Relaxed structures: amorphous Fe70Al18B12

A learned potential made each cell by melting and quenching, and DFT then relaxed it at 0 K.

A cell of the glass, with its volume free (18 Al, 12 B and 70 Fe atoms), relaxed in r2SCAN:
100
Lattice="10.5098 0 0 0 10.5098 0 0 0 10.5098" pbc="T T T"
Fe 1.349 4.007 0.031
Fe 5.717 8.417 0.141
B 1.8 8.286 0.306
Fe 9.552 5.214 0.429
Fe 2.127 1.575 0.486
Al 5.479 4.389 0.459
Fe 9.938 2.503 0.711
Fe 3.483 9.638 0.844
B 8.437 6.801 1.047
Fe 8.78 8.909 1.009
Al 0.591 10.163 1.07
Al 2.491 6.157 1.265
Fe 0.236 7.376 1.327
Fe 3.161 3.741 1.412
Fe 5.029 6.503 1.471
Al 7.268 2.216 1.603
Al 4.461 1.586 1.661
Fe 6.599 10.287 1.815
Fe 7.292 5.03 1.953
Fe 0.595 4.746 2.134
Fe 7.097 7.808 2.211
Fe 2.193 8.264 2.546
Fe 9.397 0.734 2.573
Fe 1.05 2.38 2.559
Fe 4.791 8.682 2.599
Fe 9.091 3.634 2.741
Fe 9.117 6.399 2.89
Al 2.448 0.151 2.991
Al 4.843 4.29 3.073
Fe 10.178 8.856 3.142
B 8.152 9.5 3.059
B 2.261 4.321 3.246
Fe 3.129 2.451 3.726
Fe 4.952 0.435 3.83
Fe 7.345 0.967 3.777
Fe 1.321 6.356 3.805
Al 3.822 6.571 3.791
B 10.135 5.145 3.931
Al 6.47 6.325 3.928
Fe 6.833 3.286 4.017
Fe 6.498 9.189 4.395
Fe 0.719 1.086 4.704
Fe 8.418 7.736 4.675
Fe 3.683 8.82 4.714
Fe 0.741 3.772 4.761
Fe 8.331 4.922 4.808
Al 9.038 2.425 4.972
Fe 3.054 4.508 5.148
Al 1.183 8.791 5.09
Al 9.147 10.111 5.076
Fe 3.042 0.403 5.424
Al 4.904 2.28 5.545
Fe 5.338 4.961 5.629
Fe 10.251 6.45 5.692
Fe 5.355 7.55 5.845
Fe 2.504 6.743 5.938
Fe 7.241 0.932 6.198
Fe 2.188 2.486 6.185
Fe 7.003 3.519 6.512
Fe 5.202 10.098 6.466
Fe 7.551 8.827 6.654
Fe 9.393 4.299 6.811
Al 7.355 6.202 6.836
Fe 10.467 2.144 7.009
Al 1.261 0.028 7.122
Fe 3.204 8.718 7.229
Fe 1.319 5.023 7.303
Fe 4.008 3.681 7.433
Fe 0.809 7.912 7.55
Fe 4.309 6.117 7.556
Fe 3.447 1.028 7.815
Al 9.28 10.297 7.836
Fe 5.644 1.859 7.925
B 2.422 6.693 8.096
Fe 9.498 6.352 8.237
Fe 5.806 7.871 8.222
Al 8.176 2.204 8.386
Fe 6.896 10.357 8.42
B 8.149 4.655 8.456
Al 1.949 2.857 8.587
Fe 5.977 4.55 8.55
Fe 4.594 9.804 8.943
Fe 10.082 3.751 8.987
Fe 8.13 8.415 9.044
Fe 0.295 1.169 9.35
Fe 2.134 9.913 9.413
Fe 3.39 5.118 9.605
Fe 0.986 6.396 9.636
Fe 3.427 7.609 9.638
Fe 10.508 8.825 9.57
B 6.235 2.756 9.709
B 5.182 6.365 9.674
Fe 4.143 2.745 9.841
Fe 7.307 6.199 9.925
B 3.732 0.758 10.041
B 9.409 7.18 10.176
Fe 5.849 0.852 10.282
Fe 8.643 0.597 10.44
Fe 7.868 3.773 10.359
B 7.199 9.741 10.374

A cell of the glass, with its volume free (18 Al, 12 B and 70 Fe atoms), relaxed in r2SCAN:
100
Lattice="10.4906 0 0 0 10.4906 0 0 0 10.4906" pbc="T T T"
B 4.166 0.778 0.03
Al 2.819 5.011 0.043
Fe 6.036 2.328 0.09
Fe 8.057 8.776 0.114
Fe 5.856 10.175 0.217
Al 1 3.097 0.26
Fe 5.28 5.116 0.294
Fe 5.886 7.599 0.273
Fe 2.081 0.706 0.366
Fe 3.594 2.75 0.372
Fe 8.006 5.933 0.364
Fe 10.098 10.073 0.469
Fe 1.618 8.639 0.71
B 7.166 4.054 1.132
Fe 3.557 7.163 1.052
Al 0.927 6.215 1.329
Fe 3.764 9.607 1.39
Fe 7.851 0.131 1.647
B 7.685 7.657 1.725
Al 9.938 1.73 1.831
Fe 9.28 4.199 1.751
Fe 5.215 1.137 1.98
Fe 9.831 8.139 1.96
Al 5.047 3.702 2.174
Fe 7.324 2.391 2.386
Al 6.085 6.209 2.38
Fe 6.045 8.952 2.388
Fe 2.896 2.096 2.566
Fe 3.015 5.303 2.623
Al 1.64 10.424 2.656
Fe 0.864 3.687 2.875
Fe 8.624 6.213 2.916
Fe 1.851 7.971 3.047
Fe 9.68 10.213 3.266
Fe 4.243 7.597 3.449
Fe 4.301 10.262 3.639
Fe 0.543 5.92 3.687
Fe 8.025 8.468 3.725
Fe 7.21 4.342 3.839
B 9.419 4.488 3.925
Fe 6.955 0.439 3.968
Fe 9.031 2.479 4.133
Al 5.114 2.324 4.24
Fe 0.751 1.728 4.332
Fe 4.723 5.156 4.317
Al 2.71 3.76 4.631
Fe 10.235 8.04 4.698
Fe 6.63 6.575 4.867
Fe 2.902 1.146 5.008
Fe 2.533 6.511 5
Fe 1.19 9.835 5.009
Al 5.924 8.934 5.056
Fe 9.035 6.077 5.251
Fe 9.054 0.316 5.449
Fe 3.41 8.976 5.358
Fe 0.398 4.257 5.549
B 4.524 6.977 5.462
B 0.58 6.432 5.735
Fe 6.989 2.043 5.764
Fe 5.032 0.555 5.952
B 10.101 2.249 6.008
Fe 8.576 3.885 6.141
Al 6.099 4.468 6.223
Fe 8.185 8.204 6.261
B 10.033 9.297 6.333
Fe 1.752 2.581 6.586
Fe 4.213 2.746 6.653
Fe 3.76 5.314 6.781
B 7.679 6.052 6.823
Fe 1.139 8.202 6.92
Fe 0.543 0.558 6.997
B 1.767 6.188 7.041
Fe 5.875 7.402 7.009
Fe 7.035 10.301 7.049
Fe 2.954 10.456 7.197
Fe 3.434 7.729 7.286
B 4.813 9.403 7.301
Fe 8.743 1.664 7.522
Fe 10.079 6.05 7.544
Al 10.355 3.416 8.017
Al 6.693 2.755 8.155
Fe 2.046 4.488 8.23
Fe 9.251 9.55 8.215
Fe 5.066 0.855 8.488
Fe 8.327 4.71 8.454
Fe 6.196 5.606 8.529
Al 7.977 7.282 8.63
Al 2.63 1.909 8.731
Fe 4.531 3.848 8.816
Fe 6.211 8.933 8.786
Al 1.314 9.616 8.967
Fe 4.146 6.549 9.138
Fe 1.78 6.895 9.162
Fe 10.407 1.245 9.304
Fe 3.803 9.194 9.43
Al 7.805 0.599 9.575
B 6.87 4.204 9.894
Fe 10.22 5.145 9.893
Al 10.134 7.698 9.905
Fe 8.651 2.986 10.165

A cell of the glass, with its volume free (18 Al, 12 B and 70 Fe atoms), relaxed in r2SCAN:
100
Lattice="10.5028 0 0 0 10.5028 0 0 0 10.5028" pbc="T T T"
Fe 0.096 9.91 0.048
Fe 8.036 3.824 0.348
Al 7.24 6.216 0.302
Fe 3.248 7.376 0.284
Fe 5.406 4.485 0.514
Fe 6.208 8.453 0.505
Fe 7.228 1.617 0.629
Al 9.695 1.845 0.585
Al 9.731 5.725 0.774
Fe 1.575 1.335 0.916
Fe 4.544 1.295 1.013
Al 8.183 9.922 1.312
Fe 0.903 3.977 1.35
Fe 4.225 9.225 1.638
Fe 3.331 5.19 1.708
Al 1.762 8.967 1.762
Fe 1.43 6.415 1.851
Fe 5.29 6.542 1.897
Fe 9.975 8.095 1.94
Al 3.079 2.828 2.152
Al 6.107 2.857 2.4
B 3.407 7.383 2.391
Fe 6.093 0.192 2.458
Fe 9.114 3.725 2.48
Fe 7.119 5.057 2.508
Fe 10.323 10.471 2.496
Fe 7.622 7.524 2.591
Fe 8.34 1.503 3.002
Fe 2.384 0.531 3.098
Al 0.532 2.202 3.129
Fe 10.078 5.808 3.195
B 0.771 7.535 3.432
B 4.327 10.233 3.513
Fe 5.433 8.313 3.57
Fe 4.576 1.683 3.873
Fe 4.212 4.139 3.928
Al 1.654 4.486 3.897
Al 7.88 9.805 4.038
Fe 3.101 8.71 4.128
B 6.613 1.413 4.202
Fe 3.37 6.351 4.195
B 2.727 2.434 4.302
Fe 5.799 6.013 4.377
Fe 9.364 7.831 4.437
Fe 0.79 9.309 4.421
Al 8.216 5.558 4.71
Fe 6.534 3.577 4.833
Fe 9.892 0.726 4.882
Al 9.22 3.083 4.882
Fe 0.8 6.505 5.207
Fe 5.622 10.198 5.154
Fe 3.038 0.482 5.391
Fe 7.029 7.872 5.512
B 5.608 1.73 5.632
Fe 1.296 2.245 5.718
B 4.819 4.762 5.951
Fe 7.69 1.35 6.064
Fe 3.809 2.843 6.132
Fe 2.657 5.179 6.32
Fe 2.203 7.955 6.284
B 0.072 8.194 6.263
Fe 8.878 9.491 6.323
Fe 4.659 6.944 6.418
Al 0.169 4.479 6.666
Fe 6.63 5.632 6.733
Fe 9.052 6.77 6.655
Al 4.081 9.321 6.835
Al 0.777 10.337 6.779
Fe 8.308 3.962 6.976
Fe 5.979 3.171 7.147
Fe 9.857 1.996 7.152
Fe 5.144 0.952 7.49
Al 6.707 9.69 7.492
Fe 0.707 6.628 7.749
Fe 2.792 0.769 7.921
Fe 1.874 3.204 8.016
B 3.956 2.553 8.225
Fe 4.325 4.61 8.158
Fe 9.955 8.609 8.309
Al 3.033 6.779 8.382
Fe 7.345 7.525 8.425
Al 7.848 2.102 8.677
Fe 1.917 9.049 8.671
Fe 6.988 4.651 8.903
Fe 9.106 5.933 8.871
Fe 0.72 1.216 9.043
Fe 9.949 3.684 9.103
Fe 4.499 8.814 9.192
Fe 5.298 6.504 9.346
Fe 8.517 10.261 9.268
B 4.17 1.244 9.429
Fe 5.641 2.649 9.575
Fe 5.992 0.095 9.913
Fe 1.545 5.158 9.858
B 1.134 2.974 10.059
B 3.663 5.332 10.104
Fe 3.185 3.188 10.156
Fe 0.762 7.492 10.186
Fe 8.77 8.063 10.347
Fe 3.003 10.323 10.348

A cell of the glass, with its volume free (18 Al, 12 B and 70 Fe atoms), relaxed in r2SCAN:
100
Lattice="10.4907 0 0 0 10.4907 0 0 0 10.4907" pbc="T T T"
Fe 0.199 8.104 0.259
Fe 0.745 10.413 0.322
Fe 0.339 2.482 0.397
B 8.904 3.343 0.352
Fe 7.982 7.951 0.374
B 9.534 6.446 0.615
Fe 5.262 8.458 0.57
Fe 2.589 7.742 0.784
Al 2.72 2.46 0.925
Al 6.963 10.194 1.05
Fe 4.857 3.583 1.153
Fe 6.14 6.31 1.287
Al 3.311 10.098 1.427
Fe 3.873 5.914 1.508
Al 1.181 5.884 1.605
Al 7.256 4.111 1.695
B 8.165 6.228 1.669
Fe 9.312 9.751 1.78
Fe 6.378 1.883 1.932
Fe 9.592 4.66 1.913
Al 9.245 2.022 2.446
Fe 1.338 8.904 2.429
Al 1.338 0.954 2.54
Fe 9.685 7.422 2.497
Fe 0.997 3.452 2.652
Fe 4.37 8.035 2.788
Al 7.123 8.184 2.768
Fe 4.054 1.811 2.923
Fe 5.269 10.226 2.861
Fe 3.19 4.171 3.089
Fe 5.562 4.699 3.31
Fe 7.767 0.266 3.565
B 4.151 6.135 3.632
Fe 7.967 5.765 3.717
Fe 2.159 6.824 3.659
Fe 7.394 2.958 3.908
B 5.934 1.388 3.965
B 0.303 8.088 4.006
Fe 3.035 9.948 4.017
Fe 10.421 10.174 4.097
B 0.355 2.103 4.185
Fe 9.652 3.807 4.37
Fe 2.361 1.863 4.67
Al 10.304 6.094 4.689
Fe 6.051 6.934 4.746
Fe 8.77 8.349 4.775
Fe 4.771 2.963 4.926
Fe 6.25 9.392 4.87
Fe 9.103 1.436 5.138
Fe 1.676 4.186 5.072
Fe 3.846 7.674 5.149
Fe 3.978 5.156 5.427
Fe 4.594 0.612 5.545
Fe 1.485 8.708 5.479
Al 6.595 4.635 5.578
B 7.881 10.332 5.815
Fe 6.788 1.813 5.896
B 3.422 9.462 6.053
Al 1.98 6.354 6.215
Al 0.461 2.415 6.433
Fe 8.654 3.526 6.494
Fe 8.32 6.249 6.452
Fe 1.896 0.27 6.641
Al 9.929 9.992 6.644
B 6.356 10.393 6.822
Fe 10.375 7.574 6.942
Fe 3.1 2.483 6.952
Fe 5.237 8.54 7.02
Fe 0.195 4.909 7.065
Fe 7.747 8.589 7.09
Fe 5.309 6.201 7.199
Fe 5.24 3.626 7.367
Fe 3.009 8.081 7.54
Fe 8.115 0.845 7.812
B 7.234 2.758 7.823
Fe 4.048 10.454 7.786
Fe 3.2 4.988 7.948
Fe 7.171 4.785 8.098
Fe 5.686 1.457 8.174
B 9.118 5.036 8.26
Fe 0.049 1.044 8.529
Fe 1.01 9.189 8.563
Al 1.403 3.338 8.738
Fe 9.186 3.079 8.793
Fe 9.317 6.921 8.879
Al 1.483 6.666 8.989
Fe 6.69 7.132 8.972
Al 6.38 9.682 9.036
Al 2.405 0.948 9.235
Fe 9.084 9.37 9.184
Fe 3.989 2.912 9.323
Fe 4.161 6.899 9.434
Fe 3.351 9.178 9.63
Fe 5.413 4.943 9.721
Fe 6.82 2.826 9.942
Fe 10.475 4.848 10.063
Fe 8.074 5.222 10.222
Al 8.795 1.107 10.338
Fe 2.677 4.764 10.371
Fe 4.889 0.919 10.486
